Relaxed structures: P-3m1 TiS2(0001) on C2/m NiPS3(001)

6 cells of TiS2(0001) on 1 of NiPS3(001), with [1-100] along [100]; the film is strained by −1.8% and −1.9% in the plane and +2.1% along its normal. The learned potential PET-MAD placed the film on the substrate, for up to three pairs of terminations. DFT then relaxed up to 6 Å on each side of the interface, with the rest of the substrate held and the rest of the film rigid, and the same atoms of each slab alone.

The interface (16 Ni, 16 P, 96 S and 24 Ti atoms), relaxed in r2SCAN+rVV10:
152
Lattice="5.8008 0 0 0 10.0412 0 0 0 60.48" pbc="T T F"
S 2.509 0.794 7.501
S 5.338 2.51 7.493
S 2.509 4.227 7.501
S 5.409 5.814 7.501
S 2.437 7.531 7.493
S 5.409 9.248 7.501
P 1.52 2.51 7.943
P 4.42 7.531 7.943
Ni 4.413 0.839 9.023
Ni 4.413 4.181 9.023
Ni 1.512 5.86 9.023
Ni 1.512 9.202 9.023
P 1.505 2.51 10.102
P 4.405 7.531 10.102
S 0.516 0.794 10.545
S 0.516 4.227 10.545
S 3.416 5.814 10.545
S 3.416 9.248 10.545
S 3.488 2.51 10.553
S 0.587 7.531 10.553
S 4.422 0.794 13.83
S 1.45 2.51 13.822
S 4.422 4.227 13.83
S 1.521 5.814 13.83
S 4.35 7.531 13.822
S 1.521 9.248 13.83
P 3.433 2.51 14.273
P 0.532 7.531 14.273
Ni 0.525 0.839 15.352
Ni 0.525 4.181 15.352
Ni 3.425 5.86 15.352
Ni 3.425 9.202 15.352
P 3.418 2.51 16.432
P 0.517 7.531 16.432
S 2.429 0.794 16.874
S 5.401 2.51 16.882
S 2.429 4.227 16.874
S 5.329 5.814 16.874
S 2.5 7.531 16.882
S 5.329 9.248 16.874
S 0.534 0.794 20.16
S 3.363 2.51 20.152
S 0.534 4.227 20.16
S 3.434 5.814 20.16
S 0.462 7.531 20.152
S 3.434 9.248 20.16
P 5.345 2.51 20.603
P 2.445 7.531 20.603
Ni 2.438 0.839 21.682
Ni 2.438 4.181 21.682
Ni 5.338 5.86 21.682
Ni 5.338 9.202 21.682
P 5.331 2.51 22.761
P 2.43 7.531 22.761
S 4.342 0.794 23.204
S 1.513 2.51 23.212
S 4.342 4.227 23.204
S 1.441 5.814 23.204
S 4.413 7.531 23.212
S 1.441 9.248 23.204
S 2.449 0.789 26.489
S 5.271 2.51 26.482
S 2.45 4.232 26.488
S 5.348 5.809 26.49
S 2.369 7.53 26.482
S 5.349 9.252 26.49
P 1.458 2.51 26.93
P 4.357 7.53 26.93
Ni 4.35 0.839 28.015
Ni 4.35 4.18 28.015
Ni 1.449 5.859 28.015
Ni 1.449 9.202 28.015
P 1.446 2.51 29.094
P 4.348 7.531 29.094
S 0.452 0.79 29.539
S 3.431 2.51 29.547
S 0.451 4.23 29.539
S 3.353 5.81 29.538
S 0.532 7.53 29.546
S 3.353 9.251 29.538
S 2.413 0.833 32.666
S 5.314 2.506 32.666
S 2.413 4.18 32.666
S 5.313 5.853 32.666
S 2.413 7.527 32.666
S 5.314 9.2 32.666
Ti 4.348 0.832 34.096
Ti 1.447 2.505 34.101
Ti 4.347 4.179 34.097
Ti 1.447 5.852 34.096
Ti 4.348 7.526 34.101
Ti 1.448 9.199 34.097
S 0.479 0.833 35.529
S 3.38 2.506 35.529
S 0.479 4.18 35.529
S 3.379 5.853 35.529
S 0.48 7.527 35.529
S 3.38 9.201 35.529
S 2.414 0.838 38.465
S 5.315 2.511 38.465
S 2.414 4.185 38.465
S 5.315 5.858 38.465
S 2.414 7.532 38.465
S 5.315 9.205 38.465
Ti 4.347 0.838 39.899
Ti 1.446 2.511 39.899
Ti 4.347 4.185 39.899
Ti 1.446 5.858 39.899
Ti 4.347 7.532 39.899
Ti 1.446 9.205 39.899
S 0.481 0.837 41.333
S 3.381 2.511 41.333
S 0.481 4.184 41.333
S 3.381 5.858 41.333
S 0.481 7.531 41.333
S 3.381 9.205 41.333
S 2.414 0.838 44.306
S 5.315 2.511 44.306
S 2.414 4.185 44.306
S 5.315 5.858 44.306
S 2.414 7.532 44.306
S 5.315 9.205 44.306
Ti 4.347 0.838 45.74
Ti 1.446 2.511 45.74
Ti 4.347 4.185 45.74
Ti 1.446 5.858 45.74
Ti 4.347 7.532 45.74
Ti 1.446 9.205 45.74
S 0.481 0.837 47.174
S 3.381 2.511 47.174
S 0.481 4.184 47.174
S 3.381 5.858 47.174
S 0.481 7.531 47.174
S 3.381 9.205 47.174
S 2.416 0.832 50.112
S 5.316 2.506 50.112
S 2.416 4.179 50.112
S 5.316 5.853 50.112
S 2.416 7.527 50.112
S 5.316 9.2 50.112
Ti 4.35 0.826 51.542
Ti 1.45 2.499 51.542
Ti 4.35 4.173 51.542
Ti 1.45 5.846 51.542
Ti 4.35 7.52 51.542
Ti 1.45 9.193 51.542
S 0.483 0.831 52.981
S 3.383 2.505 52.981
S 0.483 4.178 52.981
S 3.383 5.852 52.981
S 0.483 7.526 52.981
S 3.383 9.199 52.981

The strained slab of P-3m1 TiS2(0001) alone (48 S and 24 Ti atoms), relaxed in r2SCAN+rVV10:
72
Lattice="5.8008 0 0 0 10.0412 0 0 0 33.6" pbc="T T F"
S 2.413 0.834 6.64
S 5.313 2.507 6.641
S 2.413 4.181 6.64
S 5.313 5.857 6.641
S 2.413 7.527 6.641
S 5.312 9.202 6.641
Ti 4.35 0.83 8.08
Ti 1.449 2.508 8.08
Ti 4.351 4.179 8.076
Ti 1.45 5.856 8.079
Ti 4.349 7.525 8.084
Ti 1.449 9.202 8.077
S 0.479 0.834 9.509
S 3.382 2.511 9.507
S 0.479 4.182 9.508
S 3.38 5.855 9.511
S 0.479 7.529 9.51
S 3.378 9.203 9.51
S 2.415 0.84 12.444
S 5.316 2.514 12.444
S 2.415 4.188 12.444
S 5.316 5.861 12.444
S 2.415 7.535 12.444
S 5.316 9.208 12.444
Ti 4.348 0.84 13.878
Ti 1.448 2.514 13.878
Ti 4.348 4.188 13.878
Ti 1.448 5.861 13.878
Ti 4.348 7.535 13.878
Ti 1.448 9.208 13.878
S 0.482 0.84 15.312
S 3.382 2.514 15.312
S 0.482 4.187 15.312
S 3.382 5.861 15.312
S 0.482 7.534 15.312
S 3.382 9.208 15.312
S 2.415 0.84 18.285
S 5.316 2.514 18.285
S 2.415 4.188 18.285
S 5.316 5.861 18.285
S 2.415 7.535 18.285
S 5.316 9.208 18.285
Ti 4.348 0.84 19.72
Ti 1.448 2.514 19.72
Ti 4.348 4.188 19.72
Ti 1.448 5.861 19.72
Ti 4.348 7.535 19.72
Ti 1.448 9.208 19.72
S 0.482 0.84 21.154
S 3.382 2.514 21.154
S 0.482 4.187 21.154
S 3.382 5.861 21.154
S 0.482 7.534 21.154
S 3.382 9.208 21.154
S 2.417 0.835 24.092
S 5.317 2.509 24.092
S 2.417 4.182 24.092
S 5.317 5.856 24.092
S 2.417 7.529 24.092
S 5.317 9.203 24.092
Ti 4.351 0.829 25.521
Ti 1.451 2.502 25.521
Ti 4.351 4.176 25.521
Ti 1.451 5.849 25.521
Ti 4.351 7.523 25.521
Ti 1.451 9.196 25.521
S 0.484 0.834 26.96
S 3.384 2.508 26.96
S 0.484 4.181 26.96
S 3.384 5.855 26.96
S 0.484 7.528 26.96
S 3.384 9.202 26.96
